Relaxed structures: Cs2TeO2F4

Hydrostatic pressure was applied to Cs2TeO2F4. The atoms and the lattice relaxed at each pressure.

Cs2TeO2F4 (I4/mmm), relaxed in TPSS (VASP):
{"group": "I4/mmm", "cell": {"a": 6.423, "c": 10.14}, "sites": [["Cs", "4d", 0, 0.5, 0.25], ["F", "8h", 0.2174, 0.2174, 0], ["O", "4e", 0, 0, 0.1804], ["Te", "2a", 0, 0, 0]]}

Cs2TeO2F4 (I4/mmm), at 1 GPa, relaxed in HSE06 (VASP) (doubtful: two programs disagree under PBEsol):
{"group": "I4/mmm", "cell": {"a": 6.197, "c": 9.926}, "sites": [["Cs", "4d", 0, 0.5, 0.25], ["F", "8h", 0.2212, 0.2212, 0], ["O", "4e", 0, 0, 0.1809], ["Te", "2a", 0, 0, 0]]}

Cs2TeO2F4 (I4/mmm), at 1 GPa, relaxed in PBEsol (GPAW) (doubtful: two programs disagree under PBEsol):
{"group": "I4/mmm", "cell": {"a": 6.064, "c": 9.634}, "sites": [["Cs", "4d", 0, 0.5, 0.25], ["F", "8h", 0.2273, 0.2273, 0], ["O", "4e", 0, 0, 0.1874], ["Te", "2a", 0, 0, 0]]}

Cs2TeO2F4 (I4/mmm), at 1 GPa, relaxed in r2SCAN (VASP) (doubtful: two programs disagree under PBEsol):
{"group": "I4/mmm", "cell": {"a": 6.162, "c": 9.724}, "sites": [["Cs", "4d", 0, 0.5, 0.25], ["F", "8h", 0.2237, 0.2237, 0], ["O", "4e", 0, 0, 0.1855], ["Te", "2a", 0, 0, 0]]}

Cs2TeO2F4 (I4/mmm), at 2 GPa, relaxed in HSE06 (VASP) (doubtful: two programs disagree under PBEsol):
{"group": "I4/mmm", "cell": {"a": 6.1, "c": 9.793}, "sites": [["Cs", "4d", 0, 0.5, 0.25], ["F", "8h", 0.2245, 0.2245, 0], ["O", "4e", 0, 0, 0.1832], ["Te", "2a", 0, 0, 0]]}

Cs2TeO2F4 (I4/mmm), at 2 GPa, relaxed in PBEsol (GPAW) (doubtful: two programs disagree under PBEsol):
{"group": "I4/mmm", "cell": {"a": 5.994, "c": 9.493}, "sites": [["Cs", "4d", 0, 0.5, 0.25], ["F", "8h", 0.2298, 0.2298, 0], ["O", "4e", 0, 0, 0.19], ["Te", "2a", 0, 0, 0]]}

Cs2TeO2F4 (I4/mmm), at 2 GPa, relaxed in r2SCAN (VASP) (doubtful: two programs disagree under PBEsol):
{"group": "I4/mmm", "cell": {"a": 6.086, "c": 9.584}, "sites": [["Cs", "4d", 0, 0.5, 0.25], ["F", "8h", 0.2264, 0.2264, 0], ["O", "4e", 0, 0, 0.188], ["Te", "2a", 0, 0, 0]]}

Cs2TeO2F4 (I4/mmm), at 3 GPa, relaxed in HSE06 (VASP) (doubtful: two programs disagree under PBEsol):
{"group": "I4/mmm", "cell": {"a": 6.03, "c": 9.664}, "sites": [["Cs", "4d", 0, 0.5, 0.25], ["F", "8h", 0.2269, 0.2269, 0], ["O", "4e", 0, 0, 0.1854], ["Te", "2a", 0, 0, 0]]}

Cs2TeO2F4 (I4/mmm), at 3 GPa, relaxed in PBEsol (GPAW) (doubtful: two programs disagree under PBEsol):
{"group": "I4/mmm", "cell": {"a": 5.941, "c": 9.363}, "sites": [["Cs", "4d", 0, 0.5, 0.25], ["F", "8h", 0.2318, 0.2318, 0], ["O", "4e", 0, 0, 0.1925], ["Te", "2a", 0, 0, 0]]}

Cs2TeO2F4 (I4/mmm), at 3 GPa, relaxed in r2SCAN (VASP) (doubtful: two programs disagree under PBEsol):
{"group": "I4/mmm", "cell": {"a": 6.025, "c": 9.461}, "sites": [["Cs", "4d", 0, 0.5, 0.25], ["F", "8h", 0.2286, 0.2286, 0], ["O", "4e", 0, 0, 0.1902], ["Te", "2a", 0, 0, 0]]}

Cs2TeO2F4 (I4/mmm), at 4 GPa, relaxed in HSE06 (VASP) (doubtful: two programs disagree under PBEsol):
{"group": "I4/mmm", "cell": {"a": 5.972, "c": 9.545}, "sites": [["Cs", "4d", 0, 0.5, 0.25], ["F", "8h", 0.229, 0.229, 0], ["O", "4e", 0, 0, 0.1876], ["Te", "2a", 0, 0, 0]]}

Cs2TeO2F4 (I4/mmm), at 4 GPa, relaxed in PBEsol (GPAW) (doubtful: two programs disagree under PBEsol):
{"group": "I4/mmm", "cell": {"a": 5.894, "c": 9.253}, "sites": [["Cs", "4d", 0, 0.5, 0.25], ["F", "8h", 0.2336, 0.2336, 0], ["O", "4e", 0, 0, 0.1946], ["Te", "2a", 0, 0, 0]]}

Cs2TeO2F4 (I4/mmm), at 4 GPa, relaxed in r2SCAN (VASP) (doubtful: two programs disagree under PBEsol):
{"group": "I4/mmm", "cell": {"a": 5.975, "c": 9.349}, "sites": [["Cs", "4d", 0, 0.5, 0.25], ["F", "8h", 0.2304, 0.2304, 0], ["O", "4e", 0, 0, 0.1924], ["Te", "2a", 0, 0, 0]]}

Cs2TeO2F4 (I4/mmm), at 4 GPa, relaxed in TPSS (VASP):
{"group": "I4/mmm", "cell": {"a": 6.026, "c": 9.485}, "sites": [["Cs", "4d", 0, 0.5, 0.25], ["F", "8h", 0.2308, 0.2308, 0], ["O", "4e", 0, 0, 0.1919], ["Te", "2a", 0, 0, 0]]}
